Relaxed surfaces of Sc8C3O5 (P4132)

Miller indices refer to the conventional cell with roughly a = 9.1 Å. A slab's termination, or an adsorbate's site, needn't be the most stable one. Unless it was free, the lattice is the bulk crystal's, which may come from another functional.

A (100) slab (15 C, 25 O and 40 Sc atoms), relaxed in r2SCAN:
80
Lattice="9.0718 0 0 0 9.0718 0 0 0 24.0584" pbc="T T F"
O 1.109 1.081 7.528
C 5.687 1.125 7.504
Sc 5.717 3.354 7.543
C 7.944 3.41 7.459
O 3.395 3.472 7.536
C 3.374 7.887 7.492
O 7.975 7.924 7.527
Sc 3.425 1.119 7.562
Sc 7.906 1.169 7.561
Sc 1.088 3.394 7.596
Sc 7.93 5.631 7.59
O 1.174 5.707 7.571
Sc 3.409 5.726 7.614
O 5.619 5.671 7.565
Sc 1.199 7.946 7.595
Sc 5.634 7.993 7.552
Sc 5.63 1.144 9.734
O 7.915 1.112 9.734
O 5.649 3.403 9.732
O 3.409 5.685 9.72
C 7.935 5.685 9.73
O 1.146 7.918 9.708
O 5.665 7.943 9.733
C 3.425 1.132 9.765
Sc 1.157 1.162 9.806
C 1.146 3.422 9.752
Sc 3.36 3.355 9.778
Sc 7.963 3.426 9.757
Sc 1.081 5.625 9.808
Sc 5.716 5.66 9.812
Sc 7.941 7.902 9.809
Sc 3.404 7.998 9.759
Sc 3.36 1.126 11.994
O 5.662 1.142 12.029
Sc 7.976 1.09 12.022
C 1.137 1.157 12.05
Sc 1.122 3.357 11.998
O 3.401 3.403 12.029
O 7.935 3.38 12.047
O 1.16 5.644 12.029
C 5.647 5.667 12.009
Sc 7.906 5.701 12.008
O 3.424 7.94 12.011
Sc 5.714 7.9 12.036
C 7.919 7.956 12.029
Sc 5.677 3.444 12.065
Sc 3.447 5.682 12.061
Sc 1.103 7.97 12.05
Sc 1.144 1.087 14.246
Sc 7.974 7.935 14.249
O 7.933 1.139 14.325
O 3.401 1.155 14.326
Sc 5.66 1.174 14.324
O 1.119 3.395 14.339
Sc 3.449 3.444 14.281
C 5.672 3.379 14.293
Sc 7.877 3.399 14.299
Sc 5.642 5.647 14.253
Sc 1.179 5.723 14.25
C 3.382 5.657 14.306
C 1.119 7.941 14.329
Sc 3.378 7.912 14.302
O 5.692 7.96 14.324
O 7.958 5.658 14.351
Sc 1.077 3.395 16.445
Sc 3.45 1.087 16.516
O 1.133 1.184 16.494
Sc 7.883 1.17 16.506
O 3.332 3.409 16.523
Sc 5.685 3.379 16.497
O 1.097 5.63 16.487
Sc 7.93 5.605 16.463
Sc 3.41 5.715 16.462
O 5.723 5.695 16.531
Sc 1.173 7.946 16.468
O 7.951 7.9 16.531
Sc 5.635 7.969 16.497
C 5.678 1.116 16.554
C 7.988 3.43 16.566
C 3.394 7.932 16.6

A (100) slab with CSc8O5 beyond the crystal's formula (28 C, 50 O and 80 Sc atoms), relaxed in r2SCAN:
158
Lattice="12.8294 0 0 0 12.8294 0 0 0 24.0584" pbc="T T F"
O 3.148 1.613 7.53
C 6.397 1.588 7.504
O 9.701 1.584 7.531
Sc 4.888 3.2 7.55
O 3.206 4.827 7.548
C 6.399 4.862 7.493
O 9.64 4.851 7.514
O 3.228 7.945 7.528
O 9.618 7.968 7.53
C 12.812 7.956 7.49
C 6.416 11.211 7.463
O 3.192 11.275 7.526
C 12.814 11.27 7.495
Sc 7.951 12.827 7.543
O 0.001 1.585 7.559
Sc 1.667 3.16 7.592
Sc 7.987 3.206 7.562
Sc 11.176 3.166 7.606
Sc 4.856 6.366 7.613
Sc 7.969 6.358 7.598
Sc 1.611 6.502 7.557
Sc 11.201 6.492 7.578
O 6.413 7.961 7.568
Sc 1.577 9.632 7.57
Sc 11.29 9.629 7.565
Sc 4.836 9.658 7.595
Sc 7.995 9.655 7.589
O 9.658 11.25 7.563
Sc 1.559 12.767 7.597
Sc 4.864 12.82 7.558
Sc 11.264 12.777 7.616
O 1.585 0.007 9.706
O 4.813 0.03 9.731
O 8.032 0.01 9.73
Sc 6.453 1.63 9.729
C 1.605 3.212 9.709
O 4.817 3.203 9.728
C 11.244 3.196 9.735
O 1.616 6.426 9.736
O 4.814 6.401 9.716
O 7.998 6.423 9.708
O 11.226 6.45 9.741
Sc 0.036 8.037 9.744
C 8.029 9.613 9.727
O 11.231 9.622 9.737
O 11.229 12.814 9.721
Sc 3.187 1.623 9.815
Sc 0.005 1.677 9.805
Sc 9.616 1.666 9.79
C 8.003 3.191 9.761
Sc 3.168 4.79 9.812
Sc 6.456 4.766 9.762
Sc 9.629 4.774 9.805
Sc 12.826 4.778 9.846
Sc 9.592 8.038 9.823
Sc 3.202 8.077 9.793
Sc 6.419 8.083 9.808
C 1.586 9.605 9.766
C 4.819 9.598 9.75
Sc 0.04 11.179 9.761
Sc 3.205 11.185 9.805
Sc 6.411 11.185 9.756
Sc 9.585 11.196 9.814
Sc 1.647 0.003 12.048
Sc 4.75 0.004 12.019
C 3.23 1.601 12.023
O 6.423 1.6 12.03
O 9.621 1.597 12.026
O 12.794 1.6 12.029
Sc 1.649 3.207 12.01
Sc 4.747 3.202 12.031
Sc 8.051 3.236 11.993
Sc 11.198 3.238 12.002
C 3.222 4.829 12.008
O 6.404 4.791 12.011
O 12.819 4.831 12.047
Sc 8.064 6.415 12.048
Sc 11.162 6.42 12.027
O 0.009 8.022 12.029
O 3.207 8.025 12.033
O 6.379 8.022 12.03
C 9.645 8.022 12.035
Sc 8.062 9.619 12.01
Sc 11.165 9.618 12.04
Sc 1.628 9.654 11.997
Sc 4.785 9.659 11.998
C 3.22 11.207 12.049
O 6.401 11.244 12.048
C 9.635 11.244 12.009
O 12.815 11.208 12.011
C 9.636 4.793 12.05
Sc 1.636 6.386 12.065
Sc 4.783 6.384 12.056
Sc 8.043 12.798 12.061
Sc 11.2 12.793 12.06
Sc 3.177 1.584 14.236
Sc 6.411 4.844 14.212
Sc 9.582 4.833 14.247
Sc 9.601 7.999 14.243
Sc 3.171 11.255 14.244
C 1.614 0.009 14.332
O 4.816 0 14.321
C 8.001 0.017 14.292
C 11.234 0.024 14.308
Sc 0.004 1.539 14.25
Sc 9.617 1.545 14.265
Sc 6.451 1.585 14.315
O 4.811 3.172 14.317
O 8.031 3.196 14.323
O 11.229 3.222 14.342
Sc 3.214 4.849 14.253
Sc 0.042 4.856 14.296
C 1.589 6.431 14.297
C 4.829 6.426 14.323
C 8.02 6.41 14.35
O 11.232 6.419 14.33
Sc 6.42 7.945 14.253
Sc 0.038 7.992 14.329
Sc 3.201 7.956 14.269
O 1.618 9.613 14.329
O 4.815 9.638 14.338
O 11.227 9.592 14.327
Sc 6.454 11.273 14.297
Sc 9.62 11.267 14.254
Sc 12.826 11.266 14.302
O 1.583 3.199 14.35
O 8 9.615 14.352
Sc 11.271 3.256 16.445
Sc 4.849 9.675 16.442
O 3.203 1.654 16.528
O 9.643 1.677 16.53
O 12.828 1.661 16.49
Sc 4.786 3.13 16.481
Sc 8.025 3.12 16.502
Sc 1.554 3.264 16.46
O 3.225 4.771 16.544
O 9.621 4.795 16.51
Sc 1.572 6.416 16.497
Sc 11.303 6.423 16.509
Sc 4.761 6.456 16.452
Sc 8.081 6.463 16.466
O 3.286 8.038 16.528
O 6.415 8.037 16.5
O 9.563 8.009 16.529
Sc 1.536 9.624 16.515
Sc 11.279 9.632 16.5
Sc 7.974 9.685 16.462
O 3.243 11.201 16.496
O 9.607 11.177 16.532
Sc 1.58 12.796 16.47
Sc 4.875 12.822 16.493
Sc 7.992 12.82 16.488
Sc 11.251 12.793 16.463
C 6.398 1.666 16.569
C 12.814 4.76 16.566
C 12.812 8.034 16.555
C 0.002 11.24 16.596
C 6.399 11.181 16.564

A (100) slab with CSc8O5 beyond the crystal's formula (13 C, 25 O and 40 Sc atoms), relaxed in r2SCAN:
78
Lattice="9.0718 0 0 0 9.0718 0 0 0 24.0584" pbc="T T F"
O 3.395 1.171 7.51
O 1.133 3.368 7.537
C 3.442 5.608 7.488
O 7.933 5.677 7.545
O 5.734 7.937 7.53
C 1.095 7.955 7.496
Sc 1.143 1.051 7.599
Sc 5.663 1.061 7.605
O 7.952 1.118 7.555
Sc 3.33 3.437 7.577
Sc 8.021 3.411 7.593
Sc 1.176 5.729 7.563
Sc 5.617 5.742 7.559
Sc 3.368 7.925 7.568
Sc 8.012 7.932 7.614
O 1.115 1.127 9.709
C 5.693 1.14 9.735
O 3.379 3.426 9.739
C 7.934 3.404 9.707
O 1.141 5.672 9.735
Sc 3.412 5.714 9.738
O 5.672 5.685 9.735
O 7.948 7.93 9.719
Sc 3.432 1.106 9.803
Sc 7.893 1.185 9.803
Sc 1.106 3.397 9.826
Sc 5.695 3.371 9.84
Sc 7.93 5.626 9.813
Sc 1.197 7.933 9.761
C 3.403 7.914 9.764
Sc 5.623 7.976 9.801
Sc 5.627 1.133 12
O 7.912 1.108 12.029
Sc 1.163 1.17 12.047
C 1.148 3.416 12.029
Sc 3.351 3.36 12.024
O 5.648 3.408 12.045
Sc 7.973 3.431 12.012
Sc 1.092 5.619 12.034
O 3.408 5.676 12.029
C 7.934 5.692 12.008
O 1.14 7.916 12.014
O 5.669 7.937 12.029
Sc 3.406 7.98 11.996
C 3.424 1.13 12.05
Sc 5.712 5.674 12.063
Sc 7.937 7.895 12.058
Sc 3.359 1.126 14.246
Sc 1.129 3.373 14.233
Sc 1.103 7.963 14.218
O 5.662 1.144 14.34
Sc 7.989 1.089 14.255
O 3.404 3.409 14.323
O 7.931 3.383 14.35
Sc 5.665 3.464 14.298
O 1.158 5.647 14.32
Sc 3.446 5.68 14.32
C 5.646 5.671 14.294
Sc 7.91 5.7 14.255
O 3.417 7.94 14.323
Sc 5.708 7.891 14.258
C 7.944 7.961 14.323
C 1.136 1.13 14.351
Sc 5.664 1.208 16.444
O 3.409 1.129 16.514
O 7.922 1.149 16.503
Sc 1.143 1.217 16.466
O 1.1 3.401 16.522
Sc 3.461 3.444 16.495
Sc 7.854 3.411 16.46
Sc 1.169 5.598 16.481
Sc 5.657 5.636 16.491
O 7.975 5.663 16.548
Sc 3.474 7.885 16.5
Sc 7.865 7.931 16.454
O 5.669 8.002 16.528
C 5.687 3.363 16.562
C 3.34 5.71 16.57

A (100) slab with C3Sc8O3 beyond the crystal's formula (36 C, 58 O and 96 Sc atoms), relaxed in r2SCAN:
190
Lattice="9.0718 0 0 0 18.1435 0 0 0 26.3264" pbc="T T F"
Sc 5.72 1.184 7.547
C 7.947 1.158 7.512
O 1.149 3.434 7.538
C 5.664 3.407 7.469
O 7.993 5.636 7.529
C 1.192 7.888 7.493
O 5.613 7.923 7.535
Sc 1.1 10.087 7.491
Sc 5.718 10.226 7.543
C 7.952 10.215 7.496
Sc 3.499 12.469 7.528
C 5.666 12.481 7.457
Sc 7.854 12.454 7.505
O 7.979 14.739 7.518
Sc 1.131 14.868 7.548
C 1.188 17.004 7.503
O 5.608 17.016 7.544
Sc 1.08 1.11 7.554
O 3.406 1.099 7.572
Sc 3.447 3.391 7.593
Sc 7.902 3.371 7.565
Sc 5.68 5.619 7.596
Sc 1.131 5.716 7.596
O 3.371 5.693 7.569
Sc 3.365 7.918 7.615
Sc 7.945 7.942 7.558
O 3.419 10.124 7.556
Sc 5.675 14.725 7.596
O 3.378 14.812 7.557
Sc 3.359 17.032 7.617
Sc 7.944 17.042 7.564
O 1.131 1.138 9.742
O 5.671 1.117 9.743
Sc 7.929 1.092 9.736
C 3.389 3.398 9.739
O 7.962 3.379 9.746
O 1.157 5.669 9.714
O 3.391 7.931 9.724
O 1.134 10.18 9.738
O 5.671 10.183 9.727
Sc 7.945 10.173 9.699
C 3.375 12.472 9.703
Sc 5.65 12.503 9.742
O 7.948 12.45 9.749
O 1.157 14.772 9.713
O 3.39 17.028 9.728
Sc 3.414 1.18 9.823
Sc 1.175 3.405 9.817
Sc 5.649 3.429 9.756
Sc 3.452 5.618 9.81
C 5.653 5.68 9.757
Sc 7.91 5.693 9.807
Sc 1.077 7.934 9.751
Sc 5.72 7.896 9.775
C 7.942 7.955 9.763
Sc 3.402 10.263 9.793
Sc 1.153 12.479 9.826
Sc 3.438 14.683 9.783
C 5.65 14.759 9.751
Sc 7.915 14.76 9.791
Sc 1.076 17.012 9.756
Sc 5.716 16.968 9.781
C 7.94 17.035 9.77
C 3.404 1.113 12.015
O 7.933 1.133 12.022
C 1.117 3.38 12.033
Sc 3.376 3.37 12.024
O 5.697 3.398 12.047
Sc 7.983 3.442 12.041
O 3.43 5.691 12.036
Sc 5.716 5.657 12.007
O 5.672 7.939 12.026
Sc 7.947 7.897 11.994
O 1.132 7.959 11.999
Sc 1.175 10.244 12.047
C 3.402 10.188 11.995
O 7.934 10.205 12.008
Sc 3.377 12.446 12.004
C 1.112 12.455 12.018
O 5.691 12.474 12.037
Sc 7.973 12.516 12.029
Sc 5.711 14.729 12
C 7.916 14.744 12.049
O 3.424 14.764 12.029
O 1.131 17.033 12.009
O 5.671 17.008 12.032
Sc 7.946 16.964 12.004
Sc 5.633 1.144 12.085
Sc 1.175 1.174 12.062
Sc 1.108 5.643 12.064
C 7.918 5.671 12.052
Sc 3.393 7.982 12.07
Sc 5.632 10.22 12.065
Sc 1.105 14.721 12.062
Sc 3.391 17.049 12.081
Sc 7.977 5.683 14.249
Sc 1.142 12.516 14.247
Sc 3.43 1.111 14.273
C 5.692 1.134 14.285
Sc 7.897 1.12 14.332
O 1.112 1.156 14.304
Sc 1.145 3.443 14.255
O 3.407 3.426 14.327
Sc 5.664 3.356 14.332
O 7.937 3.4 14.3
C 1.134 5.65 14.318
Sc 3.362 5.713 14.271
O 5.677 5.671 14.311
Sc 1.161 7.909 14.303
C 3.42 7.92 14.293
O 7.912 7.937 14.28
Sc 5.626 7.981 14.284
O 1.107 10.228 14.284
Sc 3.429 10.182 14.254
C 5.69 10.209 14.267
Sc 7.891 10.195 14.314
Sc 5.659 12.434 14.323
O 3.402 12.495 14.318
O 7.935 12.474 14.295
C 1.132 14.722 14.325
O 5.673 14.739 14.313
Sc 3.359 14.777 14.274
Sc 7.975 14.753 14.254
Sc 1.158 16.978 14.321
C 3.423 16.988 14.309
Sc 5.634 17.048 14.298
O 7.916 17.008 14.289
Sc 1.098 1.072 16.548
Sc 5.693 1.151 16.541
Sc 1.123 5.719 16.508
Sc 3.362 7.944 16.509
Sc 1.084 10.156 16.512
Sc 5.697 10.23 16.514
Sc 7.887 12.432 16.544
Sc 1.133 14.796 16.529
Sc 3.383 17.01 16.501
C 7.958 1.149 16.579
O 3.379 1.163 16.618
O 1.147 3.42 16.604
Sc 3.461 3.404 16.577
C 5.669 3.428 16.562
Sc 7.893 3.359 16.552
Sc 5.68 5.629 16.595
O 3.406 5.676 16.588
O 7.938 5.653 16.588
C 1.148 7.936 16.587
O 5.646 7.916 16.58
Sc 7.959 7.967 16.57
O 3.379 10.207 16.608
C 7.955 10.217 16.565
O 1.145 12.468 16.597
Sc 3.459 12.47 16.569
C 5.665 12.491 16.558
O 3.4 14.714 16.584
Sc 5.662 14.708 16.622
O 7.936 14.717 16.595
C 1.161 17.005 16.623
O 5.66 16.984 16.578
Sc 7.958 17.036 16.585
Sc 7.933 1.115 18.735
Sc 1.177 3.425 18.714
Sc 1.09 7.932 18.733
Sc 7.928 10.157 18.727
Sc 3.405 10.253 18.726
Sc 1.17 12.454 18.707
O 5.629 1.13 18.812
O 1.158 1.203 18.772
Sc 3.405 1.26 18.783
C 3.349 3.396 18.83
Sc 5.665 3.435 18.769
O 8 3.408 18.787
O 1.131 5.637 18.758
Sc 3.457 5.647 18.776
C 5.661 5.696 18.818
Sc 7.889 5.723 18.783
Sc 5.706 7.91 18.761
O 3.387 7.973 18.787
O 1.164 10.231 18.755
O 5.615 10.174 18.793
C 3.343 12.424 18.828
Sc 5.662 12.477 18.762
O 7.994 12.459 18.786
Sc 3.436 14.622 18.832
O 1.116 14.658 18.767
C 5.655 14.749 18.827
Sc 7.889 14.759 18.781
Sc 1.037 16.999 18.798
Sc 5.754 16.987 18.821
C 7.944 7.946 18.857
C 7.942 17.014 18.869

A (100) slab with Sc16O10 beyond the crystal's formula (24 C, 50 O and 80 Sc atoms), relaxed in r2SCAN:
154
Lattice="12.8294 0 0 0 12.8294 0 0 0 24.0584" pbc="T T F"
C 6.399 1.533 7.489
O 3.186 1.581 7.537
O 9.665 1.564 7.535
C 6.403 4.85 7.502
O 3.193 4.85 7.546
O 9.667 4.869 7.516
O 3.233 7.964 7.53
O 9.627 7.992 7.539
O 3.203 11.239 7.51
O 9.646 11.224 7.543
C 12.81 11.241 7.495
Sc 4.78 0.075 7.572
Sc 8.036 0.086 7.558
O -0.001 1.585 7.552
Sc 1.651 3.137 7.588
Sc 11.189 3.145 7.6
Sc 4.882 3.224 7.556
Sc 7.987 3.225 7.561
Sc 1.684 6.412 7.569
Sc 4.868 6.376 7.616
Sc 7.968 6.37 7.6
Sc 11.162 6.423 7.575
O 6.415 7.992 7.555
Sc 4.761 9.565 7.602
Sc 8.075 9.562 7.593
Sc 1.617 9.704 7.552
Sc 11.227 9.718 7.563
Sc 1.542 12.782 7.607
Sc 11.28 12.792 7.623
O 1.583 0.006 9.714
O 4.81 0.035 9.732
O 8.027 0.016 9.736
Sc 6.455 1.625 9.736
C 1.604 3.213 9.706
O 4.823 3.204 9.729
C 11.245 3.199 9.734
O 4.823 6.399 9.724
O 7.995 6.422 9.713
C 1.57 9.584 9.741
C 4.827 9.607 9.734
C 8.018 9.626 9.71
O 11.234 9.618 9.743
O 11.226 12.82 9.727
Sc 3.18 1.622 9.823
Sc 0.005 1.676 9.81
Sc 9.62 1.667 9.798
C 8.002 3.19 9.757
Sc 0 4.797 9.822
Sc 3.171 4.788 9.816
Sc 6.46 4.766 9.755
Sc 9.632 4.778 9.805
O 1.636 6.424 9.771
O 11.213 6.451 9.76
Sc 0.034 8.013 9.81
Sc 9.607 8.039 9.824
Sc 3.193 8.07 9.792
Sc 6.421 8.088 9.805
Sc 0.035 11.168 9.76
Sc 3.209 11.182 9.799
Sc 6.41 11.182 9.831
Sc 9.581 11.206 9.817
Sc 1.648 -0.001 12.044
Sc 4.743 0 12.021
C 3.227 1.602 12.026
O 6.422 1.604 12.027
O 9.623 1.608 12.029
O 12.795 1.606 12.03
Sc 1.649 3.205 12.009
Sc 4.745 3.203 12.036
Sc 8.056 3.241 11.997
Sc 11.2 3.242 11.998
C 3.223 4.826 12.012
O 6.405 4.791 12.007
C 9.638 4.796 12.047
Sc 8.063 6.417 12.05
Sc 11.16 6.419 12.023
O 0.008 8.018 12.031
O 3.208 8.014 12.03
O 6.38 8.016 12.028
C 9.642 8.02 12.032
Sc 1.634 9.646 11.996
Sc 8.063 9.623 12.014
Sc 11.158 9.622 12.038
Sc 4.777 9.65 11.998
C 3.215 11.202 12.042
O 6.4 11.246 12.043
C 9.63 11.249 12.016
O 12.815 11.206 12.015
O 12.82 4.831 12.051
Sc 1.641 6.381 12.062
Sc 4.786 6.38 12.06
Sc 8.049 12.806 12.062
Sc 11.192 12.801 12.061
Sc 3.192 1.583 14.234
Sc 6.449 1.609 14.249
Sc 6.415 4.825 14.236
Sc 9.586 4.834 14.242
Sc 6.42 7.946 14.248
Sc 9.595 8.001 14.235
Sc 3.166 11.246 14.242
Sc 12.825 11.269 14.228
O 4.819 0.004 14.316
C 7.984 0.038 14.318
C 11.241 0.015 14.325
Sc 0.006 1.534 14.253
Sc 9.608 1.552 14.267
O 1.581 3.2 14.346
O 4.799 3.171 14.298
O 8.051 3.198 14.288
O 11.237 3.223 14.335
Sc 3.217 4.844 14.254
Sc 0.045 4.856 14.303
C 1.587 6.432 14.302
C 4.831 6.423 14.325
O 11.238 6.418 14.329
Sc 0.04 7.998 14.322
Sc 3.206 7.955 14.26
O 1.613 9.606 14.322
O 4.811 9.631 14.331
O 7.998 9.616 14.345
O 11.224 9.588 14.327
Sc 6.449 11.283 14.298
Sc 9.624 11.27 14.259
C 1.603 12.826 14.348
C 8.019 6.41 14.352
Sc 11.283 3.246 16.442
Sc 4.866 9.659 16.435
Sc 1.661 0.06 16.465
Sc 11.176 0.057 16.456
O 0 1.63 16.503
O 3.212 1.63 16.519
O 9.648 1.658 16.528
Sc 4.747 3.199 16.483
Sc 8.099 3.21 16.489
Sc 1.553 3.252 16.458
O 3.253 4.753 16.543
O 9.607 4.772 16.513
Sc 1.572 6.397 16.497
Sc 11.297 6.398 16.502
Sc 4.774 6.477 16.458
Sc 8.066 6.485 16.471
O 6.414 8.037 16.506
O 9.6 8.041 16.522
O 3.251 8.058 16.524
Sc 1.622 9.536 16.501
Sc 11.195 9.547 16.486
Sc 7.957 9.67 16.452
O 3.231 11.227 16.516
O 9.617 11.212 16.549
Sc 4.812 12.733 16.495
Sc 8.031 12.748 16.506
C 12.818 4.772 16.557
C 12.814 8.089 16.57
C 6.395 11.21 16.563

A (100) slab with C2Sc14O10 beyond the crystal's formula (32 C, 60 O and 94 Sc atoms), relaxed in r2SCAN:
186
Lattice="9.0718 0 0 0 18.1435 0 0 0 26.3264" pbc="T T F"
Sc 5.722 1.171 7.544
C 7.946 1.153 7.509
O 1.145 3.438 7.532
C 5.656 3.38 7.47
O 7.993 5.666 7.53
C 1.16 7.929 7.469
Sc 7.884 7.853 7.54
O 1.145 12.522 7.524
O 7.997 14.695 7.501
C 1.189 16.997 7.496
O 5.603 16.987 7.538
Sc 1.079 1.098 7.552
O 3.402 1.094 7.576
Sc 3.433 3.372 7.593
Sc 7.9 3.361 7.561
Sc 5.637 5.602 7.595
Sc 1.152 5.736 7.589
O 3.355 5.708 7.572
O 5.629 7.723 7.559
Sc 3.385 7.997 7.574
Sc 1.128 10.128 7.591
O 3.194 10.21 7.601
Sc 3.34 12.369 7.574
Sc 8.008 12.565 7.568
Sc 1.169 14.818 7.598
O 3.402 14.793 7.56
Sc 5.63 14.809 7.607
Sc 3.34 17.033 7.617
Sc 7.974 17.027 7.555
O 1.128 1.132 9.74
O 5.668 1.11 9.742
Sc 7.93 1.086 9.729
C 3.382 3.399 9.737
O 7.957 3.378 9.74
O 1.152 5.687 9.704
Sc 5.702 7.922 9.706
Sc 1.065 7.954 9.736
O 3.407 7.964 9.687
C 7.921 7.986 9.713
O 7.943 12.436 9.718
C 3.419 12.457 9.685
C 5.647 14.745 9.741
O 1.168 14.752 9.717
O 3.39 17.023 9.729
Sc 3.411 1.179 9.825
Sc 1.168 3.414 9.81
Sc 5.643 3.428 9.755
Sc 3.444 5.628 9.803
C 5.645 5.677 9.766
Sc 7.906 5.689 9.803
O 1.118 10.19 9.752
Sc 3.485 10.243 9.798
Sc 7.858 10.173 9.781
Sc 1.161 12.464 9.806
Sc 5.655 12.478 9.782
Sc 3.45 14.68 9.791
Sc 7.91 14.758 9.785
Sc 1.078 17.005 9.754
Sc 5.722 16.965 9.786
C 7.941 17.031 9.762
O 5.712 10.209 9.912
C 3.401 1.115 12.012
O 7.934 1.134 12.016
C 1.114 3.384 12.028
Sc 3.372 3.373 12.02
O 5.692 3.402 12.042
Sc 7.978 3.446 12.035
O 3.425 5.7 12.031
Sc 5.713 5.673 11.999
C 7.916 5.681 12.042
O 5.671 7.937 12.032
Sc 7.937 7.899 11.991
O 1.128 7.967 11.992
Sc 1.183 10.248 12.031
C 3.405 10.192 12.007
O 7.939 10.204 12.005
Sc 3.376 12.446 12.013
C 1.124 12.453 12.025
O 5.696 12.474 12.044
Sc 7.984 12.519 12.019
Sc 1.113 14.71 12.046
Sc 5.713 14.729 11.994
C 7.918 14.741 12.034
O 3.43 14.759 12.033
O 1.13 17.032 12.001
O 5.675 17.01 12.03
Sc 7.947 16.96 11.993
Sc 5.631 1.137 12.087
Sc 1.174 1.177 12.059
Sc 1.104 5.652 12.054
Sc 3.399 7.987 12.079
Sc 5.625 10.22 12.099
Sc 3.393 17.047 12.088
Sc 1.14 3.446 14.248
Sc 7.973 5.686 14.243
Sc 1.14 12.516 14.237
Sc 7.986 14.743 14.225
Sc 3.427 1.098 14.278
C 5.691 1.134 14.278
Sc 7.894 1.122 14.329
O 1.107 1.153 14.292
O 3.402 3.427 14.325
Sc 5.661 3.353 14.329
O 7.933 3.404 14.29
C 1.132 5.656 14.313
Sc 3.363 5.719 14.27
O 5.674 5.672 14.304
Sc 1.162 7.915 14.303
C 3.42 7.924 14.297
O 7.914 7.941 14.281
Sc 5.629 7.987 14.301
O 1.11 10.235 14.297
Sc 3.428 10.191 14.276
C 5.691 10.216 14.3
Sc 7.898 10.208 14.332
Sc 5.672 12.433 14.339
O 3.412 12.5 14.335
O 7.938 12.47 14.299
C 1.135 14.722 14.32
O 5.669 14.738 14.328
Sc 3.354 14.778 14.293
Sc 1.164 16.977 14.318
C 3.414 16.985 14.303
Sc 5.625 17.05 14.297
O 7.914 17.008 14.286
O 7.897 14.745 16.412
Sc 1.085 1.071 16.534
Sc 5.698 1.151 16.532
Sc 7.884 3.36 16.537
Sc 1.124 5.718 16.501
Sc 3.366 7.952 16.517
Sc 1.093 10.164 16.526
Sc 5.703 10.224 16.533
Sc 5.752 14.707 16.547
Sc 1.053 14.777 16.529
Sc 3.377 16.998 16.52
Sc 7.955 17.013 16.543
O 3.369 1.144 16.609
C 7.961 1.137 16.582
O 1.144 3.419 16.593
Sc 3.459 3.399 16.57
C 5.666 3.423 16.56
Sc 5.678 5.623 16.595
O 7.939 5.647 16.584
O 3.407 5.668 16.586
C 1.154 7.937 16.59
O 5.65 7.915 16.589
Sc 7.964 7.965 16.572
O 3.384 10.223 16.624
C 7.964 10.213 16.563
O 1.131 12.496 16.644
Sc 3.472 12.487 16.594
C 5.689 12.523 16.619
Sc 7.908 12.456 16.624
O 3.419 14.724 16.574
C 1.118 16.99 16.641
O 5.668 16.97 16.607
Sc 3.367 1.21 18.727
Sc 7.977 1.202 18.717
Sc 1.195 3.425 18.706
O 1.134 5.63 18.748
Sc 1.102 7.908 18.734
Sc 7.972 10.136 18.735
Sc 3.384 10.27 18.74
O 1.344 14.744 18.726
Sc 3.409 14.664 18.737
O 5.611 1.087 18.818
O 1.136 1.186 18.764
C 3.347 3.388 18.827
Sc 5.634 3.42 18.768
O 8.004 3.379 18.787
Sc 3.457 5.634 18.772
C 5.662 5.688 18.816
Sc 7.886 5.705 18.78
Sc 5.708 7.896 18.768
O 3.391 7.973 18.795
O 1.181 10.242 18.757
O 5.616 10.201 18.804
O 7.981 12.258 18.77
Sc 5.724 12.388 18.791
Sc 1.153 12.533 18.757
Sc 1.196 16.904 18.753
O 3.391 17.057 18.801
Sc 5.601 17.101 18.755
C 7.952 7.915 18.858
C 3.378 12.465 18.861

A (100) slab with C3Sc8O3 beyond the crystal's formula (18 C, 28 O and 48 Sc atoms), relaxed in r2SCAN:
94
Lattice="9.0718 0 0 0 9.0718 0 0 0 26.3264" pbc="T T F"
Sc 8.041 1.1 7.498
C 1.162 1.195 7.504
Sc 5.678 3.503 7.536
O 1.135 5.618 7.547
C 5.663 5.669 7.467
Sc 5.689 7.854 7.513
O 3.414 7.982 7.523
C 7.92 7.953 7.505
Sc 3.295 1.133 7.553
Sc 1.136 3.376 7.622
O 3.348 3.384 7.56
O 8.001 3.422 7.561
Sc 3.425 5.678 7.601
Sc 7.915 5.721 7.551
Sc 1.118 7.937 7.566
O 7.953 1.135 9.746
O 3.384 1.159 9.717
O 1.128 3.392 9.729
C 5.673 3.377 9.712
O 7.957 5.672 9.737
Sc 7.97 7.947 9.709
Sc 1.136 1.078 9.756
Sc 5.666 1.154 9.836
Sc 3.463 3.441 9.79
Sc 7.881 3.403 9.802
Sc 1.175 5.72 9.785
C 3.388 5.652 9.757
Sc 5.641 5.65 9.75
C 1.112 7.942 9.769
Sc 3.384 7.917 9.796
O 5.694 7.948 9.757
O 1.111 1.132 12.007
C 5.689 1.114 12.026
O 3.381 3.425 12.031
Sc 5.699 3.378 12.013
C 7.956 3.403 12.003
O 1.134 5.672 12.028
Sc 3.414 5.713 12.003
O 5.67 5.692 12.043
Sc 1.175 7.947 12
O 7.937 7.934 12.015
Sc 5.628 7.974 12.036
Sc 3.423 1.106 12.063
Sc 7.901 1.176 12.055
Sc 1.092 3.392 12.073
Sc 7.924 5.633 12.073
C 3.4 7.917 12.051
C 3.42 1.133 14.324
Sc 5.628 1.144 14.254
O 7.917 1.111 14.296
Sc 1.163 1.158 14.314
C 1.154 3.422 14.301
Sc 3.365 3.36 14.272
O 5.647 3.404 14.319
Sc 7.959 3.43 14.263
Sc 1.092 5.633 14.29
O 3.401 5.674 14.311
Sc 5.711 5.66 14.327
C 7.936 5.69 14.275
O 1.134 7.915 14.283
O 5.67 7.935 14.299
Sc 7.95 7.895 14.323
Sc 3.389 7.975 14.253
Sc 3.345 1.133 16.524
Sc 7.999 1.095 16.537
Sc 1.13 3.381 16.491
Sc 7.92 5.691 16.53
Sc 5.711 7.888 16.541
O 5.664 1.144 16.597
C 1.137 1.159 16.614
O 3.418 3.401 16.58
O 7.92 3.377 16.609
Sc 5.672 3.458 16.571
O 1.158 5.66 16.569
Sc 3.434 5.661 16.617
C 5.648 5.666 16.557
O 3.421 7.935 16.589
Sc 1.105 7.957 16.576
C 7.924 7.956 16.57
Sc 5.672 1.16 18.704
Sc 7.961 7.93 18.726
Sc 1.142 1.033 18.791
O 3.465 1.114 18.765
O 7.884 1.152 18.767
C 5.697 3.341 18.823
Sc 3.505 3.436 18.829
Sc 7.831 3.402 18.774
O 7.95 5.625 18.803
C 3.384 5.655 18.822
Sc 5.654 5.671 18.76
Sc 1.153 5.754 18.813
Sc 3.379 7.887 18.776
O 5.671 7.99 18.779
C 1.127 7.939 18.859
